Relaxed point defects in Ti3AuCl5 (Cm)

Each is one defect in a periodic cell, named by the atoms that it adds and removes. Nearby atoms may have rearranged, and its site needn't be the most stable one. Unless it was free, the lattice is the bulk crystal's, which may come from another functional.

One Au vacancy (Au5Cl30Ti18, charge -1), relaxed in r2SCAN+rVV10:
53
Lattice="0 -9.7417 0 -6.5631 -4.8709 -6.1594 3.7453 0 -12.3102" pbc="T T T"
Cl -2.815 -11.432 -16.911
Cl -2.816 -8.043 -16.913
Cl -1.87 -12.996 -13.9
Cl 0.939 -11.363 -13.939
Cl -1.868 -9.741 -13.876
Cl 0.944 -8.112 -13.944
Cl -1.867 -6.487 -13.899
Cl 0.946 -4.867 -13.865
Ti 2.864 -8.189 -12.366
Ti 2.857 -1.551 -12.374
Ti -2.802 -11.372 -12.309
Ti 0.03 -9.737 -12.32
Ti -2.8 -8.111 -12.3
Ti 0.016 -6.504 -12.312
Ti -2.793 -4.871 -12.291
Ti 2.824 -4.865 -12.308
Ti 0.016 -3.23 -12.303
Cl 1.026 -8.157 -10.751
Cl -4.687 -11.362 -10.723
Cl -4.687 -8.116 -10.726
Cl -1.85 -6.501 -10.709
Cl -1.852 -3.239 -10.712
Cl 1.025 -1.576 -10.748
Au -1.849 -9.749 -10.367
Au -4.694 -4.876 -10.361
Au 0.952 -4.875 -10.358
Cl -3.757 -12.995 -7.794
Cl -0.937 -11.361 -7.757
Cl -0.937 -8.117 -7.763
Cl -3.755 -6.483 -7.787
Cl 1.879 -3.246 -7.752
Cl -3.748 -9.739 -7.738
Cl 1.888 -9.739 -7.694
Cl 1.878 -6.491 -7.746
Cl -0.934 -4.869 -7.716
Ti -4.7 -11.374 -6.19
Ti -1.888 -9.738 -6.152
Ti -4.7 -8.103 -6.181
Ti -1.897 -6.491 -6.167
Ti -4.79 -4.869 -6.208
Ti -1.897 -3.249 -6.161
Ti 0.934 -1.625 -6.15
Ti 0.932 -8.113 -6.142
Ti 0.94 -4.867 -6.139
Cl -0.964 -8.108 -4.576
Cl -3.837 -6.446 -4.601
Cl -3.838 -3.291 -4.607
Cl -0.965 -1.632 -4.575
Au -3.785 -9.746 -4.229
Au -0.966 -4.876 -4.209
Cl 0.003 -9.74 -1.686
Cl -0.008 -6.489 -1.63
Cl -0.007 -3.248 -1.637

One Ti vacancy (Au6Cl30Ti17, charge +2), relaxed in r2SCAN+rVV10:
53
Lattice="0 -9.7417 0 -6.5631 -4.8709 -6.1594 3.7453 0 -12.3102" pbc="T T T"
Cl -2.865 -11.374 -16.874
Cl -2.79 -8.138 -16.881
Au -2.846 -4.907 -16.503
Cl -1.853 -13.003 -13.887
Cl 0.919 -11.384 -13.902
Cl -1.868 -9.742 -13.868
Cl 0.904 -8.133 -13.908
Cl -1.886 -6.505 -13.894
Cl 0.92 -4.879 -13.852
Ti -2.778 -11.36 -12.303
Ti -0.009 -9.759 -12.295
Ti -2.83 -8.137 -12.294
Ti 2.784 -8.139 -12.302
Ti -0.023 -6.501 -12.304
Ti -2.797 -4.878 -12.28
Ti 2.79 -4.871 -12.29
Ti 0.008 -3.26 -12.283
Ti 2.793 -1.659 -12.309
Cl -4.742 -8.119 -10.77
Cl -4.689 -11.345 -10.736
Cl 0.92 -8.142 -10.722
Cl -1.889 -6.525 -10.722
Cl -1.869 -3.244 -10.709
Cl 0.935 -1.634 -10.708
Au -1.886 -9.765 -10.341
Au 0.902 -4.9 -10.344
Au -4.652 -4.805 -10.322
Cl -0.801 -4.995 -7.906
Cl -3.84 -13.03 -7.756
Cl -0.874 -8.161 -7.811
Cl -3.738 -6.474 -7.756
Cl 1.97 -6.536 -7.782
Cl -3.711 -9.8 -7.661
Cl 1.929 -9.721 -7.716
Cl 1.849 -3.224 -7.72
Cl -0.914 -11.351 -7.643
Ti -1.755 -6.532 -6.263
Ti -4.838 -11.455 -6.185
Ti -4.674 -8.116 -6.16
Ti 0.979 -8.098 -6.164
Ti 0.961 -4.983 -6.221
Ti -4.828 -4.822 -6.163
Ti -1.741 -9.675 -6.13
Ti 0.976 -1.483 -6.117
Au -1.163 -4.445 -4.837
Cl -3.7 -6.459 -4.66
Cl -0.894 -8.017 -4.589
Cl -3.815 -3.264 -4.606
Cl -0.861 -1.507 -4.511
Au -3.707 -9.839 -4.316
Cl -0.073 -9.765 -1.572
Cl -0.078 -6.489 -1.605
Cl 0.006 -3.27 -1.589

One Ti vacancy (Au6Cl30Ti17, charge -2, atomic moments summing to 3.3 μB), relaxed in r2SCAN+rVV10:
53
Lattice="0 -9.7417 0 -6.5631 -4.8709 -6.1594 3.7453 0 -12.3102" pbc="T T T"
Cl -2.823 -8.138 -16.856
Cl -2.877 -11.371 -16.837
Au -2.833 -4.891 -16.51
Cl -1.861 -13.001 -13.909
Cl 0.933 -11.374 -13.902
Cl -1.862 -9.755 -13.886
Cl 0.905 -8.134 -13.918
Cl -1.872 -6.493 -13.915
Cl 0.918 -4.879 -13.87
Ti -2.786 -11.373 -12.305
Ti -0.011 -9.758 -12.288
Ti -2.805 -8.133 -12.302
Ti 2.772 -8.116 -12.295
Ti -0.011 -6.506 -12.304
Ti -2.807 -4.867 -12.289
Ti 2.761 -4.887 -12.277
Ti -0.002 -3.255 -12.285
Ti 2.802 -1.649 -12.295
Cl -4.692 -11.323 -10.732
Cl -4.71 -8.134 -10.746
Cl 0.908 -8.13 -10.704
Cl -1.89 -6.507 -10.721
Cl -1.882 -3.244 -10.706
Cl 0.934 -1.633 -10.696
Au -1.877 -9.77 -10.325
Au 0.877 -4.895 -10.322
Au -4.665 -4.823 -10.338
Cl -0.82 -4.948 -7.949
Cl -3.788 -13.046 -7.78
Cl -0.888 -8.145 -7.846
Cl -3.751 -6.509 -7.778
Cl 1.953 -6.522 -7.792
Cl 1.888 -3.228 -7.766
Cl -0.932 -11.402 -7.687
Cl -3.709 -9.805 -7.688
Cl 1.914 -9.734 -7.737
Ti -1.781 -6.5 -6.253
Ti -4.814 -11.462 -6.17
Ti 0.963 -8.095 -6.164
Ti -4.736 -4.873 -6.16
Ti 0.945 -4.925 -6.219
Ti -1.725 -9.666 -6.135
Ti -4.688 -8.138 -6.143
Ti 0.961 -1.558 -6.14
Au -1.193 -4.378 -4.845
Cl -3.7 -6.483 -4.608
Cl -0.891 -7.995 -4.55
Cl -3.779 -3.271 -4.548
Cl -0.873 -1.548 -4.485
Au -3.706 -9.825 -4.298
Cl -0.041 -9.761 -1.559
Cl -0.069 -6.485 -1.62
Cl -0.017 -3.282 -1.586

One Ti vacancy (Au6Cl30Ti17, charge -4), loosely relaxed in r2SCAN+rVV10:
53
Lattice="0 -9.7417 0 -6.5631 -4.8709 -6.1594 3.7453 0 -12.3102" pbc="T T T"
Cl -2.866 -11.339 -16.818
Cl -2.811 -8.121 -16.85
Au -2.845 -4.857 -16.499
Cl -1.857 -13.003 -13.918
Cl 0.937 -11.365 -13.899
Cl -1.863 -9.756 -13.876
Cl 0.922 -8.113 -13.916
Cl -1.865 -6.492 -13.925
Cl 0.931 -4.863 -13.864
Ti -2.792 -11.405 -12.308
Ti 0.005 -9.747 -12.282
Ti -2.823 -8.124 -12.32
Ti 2.812 -8.044 -12.304
Ti -0.009 -6.498 -12.312
Ti -2.799 -4.87 -12.296
Ti 2.779 -4.856 -12.273
Ti -0.002 -3.253 -12.286
Ti 2.809 -1.637 -12.279
Cl -4.71 -11.361 -10.755
Cl -4.697 -8.153 -10.751
Cl 0.934 -8.11 -10.725
Cl -1.893 -6.517 -10.741
Cl -1.879 -3.254 -10.704
Cl 0.928 -1.634 -10.695
Au -4.68 -4.839 -10.362
Au -1.886 -9.765 -10.348
Au 0.871 -4.895 -10.312
Cl -0.809 -4.985 -7.96
Cl -0.922 -8.179 -7.932
Cl 1.942 -6.546 -7.794
Cl 1.891 -3.214 -7.775
Cl -3.781 -13.03 -7.73
Cl -0.949 -11.393 -7.67
Cl -3.726 -9.793 -7.664
Cl 1.902 -9.741 -7.738
Cl -3.762 -6.486 -7.744
Ti -4.828 -11.475 -6.151
Ti 0.849 -8.116 -6.188
Ti -1.785 -6.638 -6.243
Ti 0.994 -4.917 -6.226
Ti -1.699 -9.628 -6.146
Ti -4.687 -8.124 -6.134
Ti -4.736 -4.877 -6.12
Ti 0.959 -1.602 -6.144
Au -1.191 -4.422 -4.907
Cl -3.701 -6.492 -4.605
Cl -0.9 -8.037 -4.47
Cl -3.766 -3.256 -4.531
Cl -0.889 -1.554 -4.497
Au -3.705 -9.816 -4.296
Cl -0.05 -6.443 -1.635
Cl -0.002 -3.251 -1.577
Cl -0.035 -9.734 -1.543

One Ti vacancy (Au6Cl30Ti17, charge +1, atomic moments summing to 0.8 μB), relaxed in r2SCAN+rVV10:
53
Lattice="0 -9.7417 0 -6.5631 -4.8709 -6.1594 3.7453 0 -12.3102" pbc="T T T"
Cl -2.844 -11.369 -16.884
Cl -2.812 -8.131 -16.881
Au -2.846 -4.893 -16.501
Cl -1.855 -13.003 -13.892
Cl 0.918 -11.381 -13.901
Cl -1.869 -9.744 -13.866
Cl 0.906 -8.13 -13.911
Cl -1.884 -6.503 -13.899
Cl 0.918 -4.879 -13.858
Ti -2.787 -11.369 -12.302
Ti -0.005 -9.756 -12.293
Ti -2.822 -8.135 -12.294
Ti 2.781 -8.132 -12.305
Ti -0.018 -6.502 -12.304
Ti -2.794 -4.877 -12.282
Ti 2.77 -4.875 -12.287
Ti 0.006 -3.262 -12.284
Ti 2.787 -1.644 -12.304
Cl -4.737 -8.13 -10.765
Cl -4.693 -11.354 -10.736
Cl 0.92 -8.134 -10.721
Cl -1.889 -6.523 -10.72
Cl -1.871 -3.247 -10.707
Cl 0.928 -1.633 -10.706
Au -1.883 -9.768 -10.34
Au 0.897 -4.899 -10.335
Au -4.657 -4.818 -10.329
Cl -0.796 -5.007 -7.911
Cl -3.818 -13.033 -7.764
Cl -0.889 -8.182 -7.807
Cl -3.731 -6.456 -7.753
Cl 1.969 -6.543 -7.79
Cl -0.915 -11.385 -7.655
Cl -3.735 -9.758 -7.696
Cl 1.927 -9.732 -7.722
Cl 1.86 -3.23 -7.73
Ti -1.745 -6.538 -6.256
Ti -4.754 -11.416 -6.182
Ti -4.681 -8.087 -6.156
Ti 0.98 -8.109 -6.171
Ti 0.974 -4.976 -6.224
Ti -4.814 -4.805 -6.158
Ti -1.804 -9.726 -6.133
Ti 0.958 -1.503 -6.124
Au -1.156 -4.455 -4.838
Cl -0.899 -8.045 -4.596
Cl -3.69 -6.439 -4.65
Cl -3.797 -3.266 -4.587
Cl -0.874 -1.547 -4.515
Au -3.736 -9.781 -4.271
Cl -0.067 -9.757 -1.569
Cl -0.055 -6.485 -1.594
Cl -0.01 -3.266 -1.583

One Ti vacancy (Au6Cl30Ti17, charge -1, atomic moments summing to 2.5 μB), relaxed in r2SCAN+rVV10:
53
Lattice="0 -9.7417 0 -6.5631 -4.8709 -6.1594 3.7453 0 -12.3102" pbc="T T T"
Cl -2.837 -11.363 -16.862
Cl -2.821 -8.132 -16.861
Au -2.829 -4.89 -16.507
Cl -1.861 -13.007 -13.905
Cl 0.933 -11.375 -13.899
Cl -1.863 -9.757 -13.881
Cl 0.918 -8.132 -13.915
Cl -1.869 -6.499 -13.911
Cl 0.927 -4.88 -13.866
Ti -2.79 -11.38 -12.305
Ti -0.006 -9.758 -12.288
Ti -2.811 -8.136 -12.3
Ti 2.794 -8.117 -12.296
Ti -0.002 -6.505 -12.304
Ti -2.805 -4.877 -12.289
Ti 2.774 -4.88 -12.282
Ti 0.003 -3.26 -12.284
Ti 2.803 -1.643 -12.296
Cl -4.705 -11.337 -10.739
Cl -4.719 -8.141 -10.747
Cl 0.922 -8.13 -10.709
Cl -1.884 -6.514 -10.721
Cl -1.882 -3.251 -10.708
Cl 0.937 -1.633 -10.699
Au -1.876 -9.776 -10.336
Au 0.89 -4.899 -10.327
Au -4.666 -4.838 -10.341
Cl -0.825 -4.956 -7.945
Cl -3.792 -13.02 -7.768
Cl -0.905 -8.161 -7.824
Cl -3.753 -6.487 -7.774
Cl 1.947 -6.529 -7.789
Cl 1.879 -3.234 -7.76
Cl -0.944 -11.385 -7.69
Cl -3.729 -9.77 -7.702
Cl 1.914 -9.749 -7.733
Ti -1.786 -6.506 -6.252
Ti -4.748 -11.428 -6.176
Ti 0.962 -8.116 -6.168
Ti -4.73 -4.852 -6.152
Ti 0.934 -4.932 -6.22
Ti -1.79 -9.717 -6.142
Ti -4.691 -8.117 -6.148
Ti 0.947 -1.568 -6.139
Au -1.199 -4.381 -4.852
Cl -0.912 -8.037 -4.579
Cl -3.698 -6.474 -4.608
Cl -3.785 -3.248 -4.543
Cl -0.889 -1.543 -4.489
Au -3.722 -9.793 -4.262
Cl -0.032 -9.757 -1.556
Cl -0.043 -6.478 -1.606
Cl -0.018 -3.27 -1.587

One Ti vacancy (Au6Cl30Ti17, charge -3, atomic moments summing to 0.8 μB), loosely relaxed in r2SCAN+rVV10:
53
Lattice="0 -9.7417 0 -6.5631 -4.8709 -6.1594 3.7453 0 -12.3102" pbc="T T T"
Cl -2.808 -8.127 -16.864
Cl -2.86 -11.36 -16.845
Au -2.83 -4.879 -16.505
Cl -1.858 -13.001 -13.911
Cl 0.932 -11.372 -13.895
Cl -1.863 -9.752 -13.873
Cl 0.919 -8.125 -13.913
Cl -1.862 -6.495 -13.914
Cl 0.93 -4.873 -13.863
Ti -2.797 -11.396 -12.306
Ti 0.001 -9.757 -12.281
Ti -2.822 -8.125 -12.311
Ti 2.799 -8.087 -12.303
Ti -0.006 -6.507 -12.307
Ti -2.799 -4.867 -12.292
Ti 2.782 -4.872 -12.281
Ti 0.002 -3.261 -12.284
Ti 2.8 -1.643 -12.285
Cl -4.706 -11.347 -10.749
Cl -4.697 -8.133 -10.75
Cl 0.927 -8.125 -10.717
Cl -1.888 -6.515 -10.737
Cl -1.876 -3.252 -10.705
Cl 0.928 -1.638 -10.696
Au -1.886 -9.767 -10.342
Au 0.884 -4.898 -10.318
Au -4.674 -4.842 -10.347
Cl -0.91 -8.158 -7.853
Cl -0.81 -4.966 -7.943
Cl -3.763 -6.49 -7.769
Cl 1.945 -6.525 -7.79
Cl 1.894 -3.203 -7.766
Cl -3.789 -13.022 -7.738
Cl -0.95 -11.392 -7.685
Cl -3.738 -9.79 -7.685
Cl 1.91 -9.742 -7.732
Ti -4.805 -11.45 -6.166
Ti 0.934 -8.112 -6.179
Ti -1.819 -6.553 -6.245
Ti 0.996 -4.9 -6.218
Ti -1.761 -9.682 -6.148
Ti -4.676 -8.121 -6.143
Ti -4.724 -4.874 -6.141
Ti 0.947 -1.587 -6.144
Au -1.18 -4.421 -4.859
Cl -0.903 -8.036 -4.558
Cl -3.698 -6.492 -4.603
Cl -3.785 -3.243 -4.559
Cl -0.902 -1.551 -4.499
Au -3.725 -9.807 -4.274
Cl -0.054 -6.472 -1.623
Cl -0.002 -3.262 -1.578
Cl -0.034 -9.751 -1.55

One Cl vacancy (Au6Cl29Ti18, charge -1), relaxed in r2SCAN+rVV10:
53
Lattice="0 -9.7417 0 -6.5631 -4.8709 -6.1594 3.7453 0 -12.3102" pbc="T T T"
Cl -2.824 -8.16 -16.894
Au -2.834 -4.761 -16.554
Cl -1.868 -12.989 -13.922
Cl 0.937 -11.364 -13.912
Cl -1.868 -9.745 -13.875
Cl 0.935 -8.126 -13.942
Cl -1.865 -6.488 -13.915
Cl 0.967 -4.866 -13.892
Ti 2.841 -8.021 -12.365
Ti -2.802 -11.376 -12.312
Ti 0.022 -9.748 -12.299
Ti -2.8 -8.109 -12.304
Ti 0.035 -6.498 -12.324
Ti -2.794 -4.869 -12.3
Ti 2.898 -4.943 -12.347
Ti 0.013 -3.243 -12.305
Ti 2.805 -1.634 -12.317
Cl -4.687 -11.367 -10.729
Cl -4.683 -8.117 -10.729
Cl 0.999 -8.099 -10.742
Cl -1.849 -6.491 -10.725
Cl -1.857 -3.255 -10.72
Cl 0.954 -1.626 -10.715
Au -1.867 -9.744 -10.362
Au -4.691 -4.877 -10.363
Au 1.057 -4.932 -10.399
Cl -3.752 -12.997 -7.794
Cl -0.936 -11.36 -7.755
Cl -0.945 -8.122 -7.761
Cl -3.76 -6.497 -7.76
Cl 1.883 -6.491 -7.752
Cl 1.879 -3.25 -7.755
Cl -3.754 -9.763 -7.74
Cl 1.884 -9.739 -7.709
Cl -0.936 -4.873 -7.713
Ti -4.79 -11.399 -6.219
Ti -4.705 -8.138 -6.162
Ti -1.893 -6.502 -6.159
Ti -4.706 -4.854 -6.159
Ti -1.886 -3.234 -6.154
Ti 0.935 -1.626 -6.153
Ti -1.887 -9.747 -6.145
Ti 0.928 -8.113 -6.146
Ti 0.938 -4.87 -6.141
Cl -0.962 -8.126 -4.571
Cl -3.777 -6.495 -4.577
Cl -3.808 -3.213 -4.591
Cl -0.953 -1.622 -4.567
Au -3.875 -9.826 -4.243
Au -0.966 -4.871 -4.212
Cl 0 -6.49 -1.693
Cl -0.009 -9.733 -1.584
Cl 0 -3.246 -1.632

One Cl vacancy (Au6Cl29Ti18, charge -3), relaxed in r2SCAN+rVV10:
53
Lattice="0 -9.7417 0 -6.5631 -4.8709 -6.1594 3.7453 0 -12.3102" pbc="T T T"
Cl -2.806 -8.155 -16.891
Au -2.856 -4.742 -16.539
Cl 0.934 -8.137 -13.951
Cl -1.848 -13.017 -13.876
Cl 0.944 -11.398 -13.907
Cl -1.913 -6.497 -13.933
Cl 0.977 -4.879 -13.883
Cl -1.847 -9.728 -13.822
Ti -0.025 -6.51 -12.354
Ti -2.924 -11.376 -12.349
Ti 0.019 -9.792 -12.312
Ti -2.826 -8.122 -12.296
Ti 2.831 -7.971 -12.33
Ti 2.936 -4.984 -12.326
Ti -2.832 -4.858 -12.302
Ti 0.014 -3.275 -12.272
Ti 2.817 -1.625 -12.3
Cl 0.87 -8.159 -10.807
Cl -4.68 -11.37 -10.668
Cl -4.711 -8.119 -10.721
Cl -1.881 -6.486 -10.732
Cl -1.895 -3.234 -10.733
Cl 0.953 -1.647 -10.705
Au 1.031 -4.949 -10.465
Au -1.896 -9.777 -10.377
Au -4.705 -4.884 -10.349
Cl 2.805 -6.414 -9.335
Cl -3.732 -13.012 -7.81
Cl -0.93 -11.354 -7.783
Cl -3.726 -9.736 -7.779
Cl -0.872 -8.075 -7.752
Cl -3.745 -6.487 -7.764
Cl 1.86 -9.665 -7.718
Cl -0.861 -4.902 -7.712
Cl 1.861 -3.312 -7.748
Ti -4.755 -11.388 -6.269
Ti -1.877 -9.743 -6.16
Ti -4.686 -8.134 -6.171
Ti -4.703 -4.857 -6.154
Ti -1.87 -3.232 -6.167
Ti 0.918 -1.611 -6.164
Ti 0.961 -8.034 -6.103
Ti -1.874 -6.49 -6.147
Ti 0.98 -4.958 -6.115
Cl -0.962 -8.131 -4.555
Cl -3.773 -6.49 -4.571
Cl -3.819 -3.195 -4.599
Cl -0.958 -1.617 -4.575
Au -3.881 -9.83 -4.251
Au -0.968 -4.859 -4.197
Cl 0.007 -6.494 -1.709
Cl -0.022 -9.711 -1.562
Cl 0.002 -3.249 -1.625

One interstitial Au atom (Au7Cl30Ti18, charge +1), loosely relaxed in r2SCAN+rVV10:
55
Lattice="0 -9.7417 0 -6.5631 -4.8709 -6.1594 3.7453 0 -12.3102" pbc="T T T"
Cl -2.764 -11.378 -16.92
Cl -2.765 -8.099 -16.914
Au -3.102 -4.872 -16.649
Au -0.728 -4.879 -15.565
Cl 0.866 -11.377 -13.892
Cl 0.862 -8.095 -13.896
Cl -1.884 -9.739 -13.79
Cl -1.908 -12.956 -13.737
Cl -1.913 -6.527 -13.73
Cl 0.931 -4.867 -13.703
Ti 2.773 -8.052 -12.379
Ti 2.783 -1.687 -12.386
Ti 2.876 -4.863 -12.285
Ti -2.832 -11.333 -12.209
Ti 0.003 -9.738 -12.249
Ti -2.834 -8.145 -12.199
Ti -0.021 -6.513 -12.19
Ti -2.829 -4.871 -12.175
Ti -0.02 -3.224 -12.186
Cl -4.74 -11.36 -10.697
Cl -4.744 -8.125 -10.7
Cl 0.962 -8.11 -10.683
Cl 0.968 -1.626 -10.683
Cl -1.898 -6.51 -10.609
Cl -1.899 -3.228 -10.615
Au -1.864 -9.748 -10.284
Au -4.748 -4.881 -10.325
Au 0.992 -4.873 -10.309
Cl -3.76 -13.009 -7.825
Cl -0.878 -11.358 -7.822
Cl -3.716 -9.743 -7.843
Cl -0.875 -8.133 -7.83
Cl -3.76 -6.477 -7.824
Cl -0.884 -4.871 -7.784
Cl 1.937 -9.742 -7.679
Cl 1.919 -6.49 -7.724
Cl 1.915 -3.252 -7.729
Ti -4.718 -11.326 -6.299
Ti -4.722 -8.161 -6.29
Ti -1.82 -6.522 -6.27
Ti -1.821 -3.228 -6.253
Ti -1.841 -9.744 -6.233
Ti 0.956 -8.116 -6.15
Ti -4.734 -4.872 -6.178
Ti 0.94 -4.872 -6.151
Ti 0.952 -1.627 -6.161
Cl -3.638 -6.706 -4.767
Cl -3.644 -3.033 -4.756
Cl -0.934 -8.135 -4.639
Cl -0.935 -1.61 -4.632
Au -3.755 -9.748 -4.321
Au -0.992 -4.884 -4.272
Cl -0.051 -6.464 -1.688
Cl -0.047 -3.272 -1.693
Cl -0.042 -9.739 -1.61

One interstitial Au atom (Au7Cl30Ti18, charge -1, atomic moments summing to 1.6 μB), loosely relaxed in r2SCAN+rVV10:
55
Lattice="0 -9.7417 0 -6.5631 -4.8709 -6.1594 3.7453 0 -12.3102" pbc="T T T"
Cl -2.855 -11.4 -16.886
Cl -2.903 -8.198 -16.86
Au -2.858 -4.94 -16.51
Cl -1.855 -12.972 -14.145
Cl -1.798 -9.734 -14.092
Cl 1.088 -8.22 -14.081
Cl -1.843 -6.52 -14.129
Cl 1.056 -4.882 -14.066
Cl 1.062 -11.411 -14.048
Ti -2.96 -8.141 -12.592
Ti 0.164 -6.557 -12.582
Ti -2.777 -4.87 -12.553
Ti -2.818 -11.315 -12.543
Ti 0.088 -9.817 -12.455
Ti 0.055 -3.271 -12.507
Ti 2.909 -8.174 -12.363
Ti 2.822 -4.927 -12.346
Ti 2.855 -1.691 -12.34
Cl -1.826 -3.097 -11.077
Cl 1.031 -8.194 -10.866
Cl -4.601 -11.419 -10.82
Cl -4.68 -8.068 -10.817
Au -1.668 -6.705 -10.832
Cl 0.927 -1.69 -10.841
Au -4.71 -4.886 -10.723
Au -1.87 -9.596 -10.617
Au 0.751 -4.984 -10.532
Cl -2.761 -5.129 -9.394
Cl 1.829 -9.758 -7.933
Cl 1.814 -6.473 -7.896
Cl 1.725 -3.296 -7.949
Cl -1.042 -11.419 -7.82
Cl -1.033 -8.113 -7.808
Cl -3.761 -9.785 -7.654
Cl -3.774 -12.983 -7.565
Cl -3.821 -6.681 -7.455
Cl -0.867 -4.908 -7.473
Ti 0.89 -8.129 -6.307
Ti 0.877 -1.64 -6.325
Ti -1.859 -9.781 -6.153
Ti -4.68 -11.381 -6.069
Ti 1.013 -4.885 -6.138
Ti -1.869 -3.262 -6.062
Ti -4.709 -8.245 -5.995
Ti -1.875 -6.556 -6.038
Ti -4.668 -4.932 -6.025
Cl -0.868 -8.181 -4.574
Cl -0.878 -1.632 -4.583
Cl -3.735 -3.274 -4.481
Cl -3.743 -6.573 -4.432
Au -0.85 -4.908 -4.155
Au -3.689 -9.828 -4.13
Cl 0.131 -9.825 -1.565
Cl 0.096 -6.533 -1.622
Cl 0.08 -3.31 -1.585

One interstitial Au atom (Au7Cl30Ti18, charge -3), loosely relaxed in r2SCAN+rVV10:
55
Lattice="0 -9.7417 0 -6.5631 -4.8709 -6.1594 3.7453 0 -12.3102" pbc="T T T"
Cl -2.885 -11.409 -16.891
Cl -2.926 -8.199 -16.865
Au -2.863 -4.949 -16.515
Cl -1.85 -12.957 -14.162
Cl 1.05 -11.413 -14.07
Cl -1.823 -9.718 -14.106
Cl 1.097 -8.242 -14.129
Cl -1.849 -6.501 -14.125
Cl 1.019 -4.941 -14.037
Ti -2.879 -8.092 -12.573
Ti 0.103 -6.699 -12.583
Ti -2.764 -4.845 -12.557
Ti -2.805 -11.293 -12.546
Ti 0.084 -9.765 -12.497
Ti 0.071 -3.274 -12.521
Ti 2.861 -8.192 -12.368
Ti 2.838 -1.702 -12.359
Ti 2.791 -4.918 -12.337
Cl -1.804 -3.086 -11.102
Cl 1.021 -8.24 -10.856
Cl 0.911 -1.678 -10.871
Cl -4.591 -11.421 -10.824
Cl -4.641 -8.076 -10.827
Au -1.672 -6.609 -10.77
Au -4.695 -4.903 -10.729
Au -1.861 -9.572 -10.607
Au 0.698 -5.042 -10.573
Cl -2.792 -5.026 -9.341
Cl 1.844 -9.756 -7.934
Cl 1.819 -6.473 -7.889
Cl 1.781 -3.303 -7.934
Cl -1.028 -11.429 -7.824
Cl -1.018 -8.118 -7.809
Cl -3.76 -9.792 -7.64
Cl -3.79 -12.958 -7.529
Cl -3.81 -6.686 -7.457
Cl -0.855 -4.909 -7.467
Ti 0.906 -8.132 -6.307
Ti 0.897 -1.666 -6.328
Ti -1.841 -9.779 -6.147
Ti 1.025 -4.881 -6.133
Ti -1.866 -3.264 -6.054
Ti -4.698 -11.379 -6.048
Ti -4.719 -8.236 -5.994
Ti -1.857 -6.558 -6.041
Ti -4.671 -4.929 -6.023
Cl -0.848 -8.178 -4.577
Cl -0.86 -1.636 -4.579
Cl -3.739 -3.276 -4.469
Cl -3.737 -6.573 -4.44
Au -3.691 -9.819 -4.126
Au -0.856 -4.906 -4.136
Cl 0.13 -9.825 -1.566
Cl 0.078 -6.548 -1.617
Cl 0.075 -3.329 -1.598

One interstitial Au atom (Au7Cl30Ti18, charge -2, atomic moments summing to 0.7 μB), loosely relaxed in r2SCAN+rVV10:
55
Lattice="0 -9.7417 0 -6.5631 -4.8709 -6.1594 3.7453 0 -12.3102" pbc="T T T"
Cl -2.89 -11.406 -16.881
Cl -2.911 -8.204 -16.854
Au -2.877 -4.939 -16.515
Cl -1.852 -12.967 -14.162
Cl 1.062 -11.417 -14.065
Cl -1.808 -9.745 -14.12
Cl 1.082 -8.228 -14.113
Cl -1.862 -6.514 -14.144
Cl 1.035 -4.913 -14.06
Ti -2.859 -8.143 -12.579
Ti 0.098 -6.624 -12.595
Ti -2.771 -4.857 -12.569
Ti -2.799 -11.305 -12.547
Ti 0.072 -9.806 -12.48
Ti 0.058 -3.274 -12.514
Ti 2.875 -8.182 -12.369
Ti 2.808 -4.918 -12.345
Ti 2.855 -1.707 -12.345
Cl -1.812 -3.1 -11.086
Cl 0.992 -8.21 -10.876
Cl 0.918 -1.688 -10.851
Cl -4.584 -11.433 -10.819
Cl -4.644 -8.08 -10.825
Au -1.691 -6.615 -10.789
Au -4.697 -4.895 -10.732
Au -1.864 -9.598 -10.588
Au 0.72 -5.019 -10.57
Cl -2.809 -5.046 -9.335
Cl 1.828 -9.749 -7.948
Cl 1.822 -6.48 -7.899
Cl 1.783 -3.304 -7.931
Cl -1.028 -11.427 -7.827
Cl -1.026 -8.105 -7.808
Cl -3.757 -9.788 -7.648
Cl -3.798 -12.952 -7.531
Cl -0.847 -4.898 -7.476
Cl -3.821 -6.689 -7.449
Ti 0.903 -8.131 -6.311
Ti 0.908 -1.651 -6.332
Ti -1.841 -9.785 -6.149
Ti 1.042 -4.895 -6.137
Ti -1.873 -3.259 -6.053
Ti -4.704 -11.363 -6.042
Ti -4.716 -8.249 -5.987
Ti -1.861 -6.543 -6.034
Ti -4.682 -4.933 -6.016
Cl -0.853 -8.175 -4.573
Cl -0.852 -1.639 -4.577
Cl -3.742 -3.274 -4.463
Cl -3.744 -6.571 -4.429
Au -3.677 -9.823 -4.122
Au -0.838 -4.903 -4.15
Cl 0.124 -9.822 -1.573
Cl 0.081 -6.538 -1.618
Cl 0.082 -3.322 -1.599
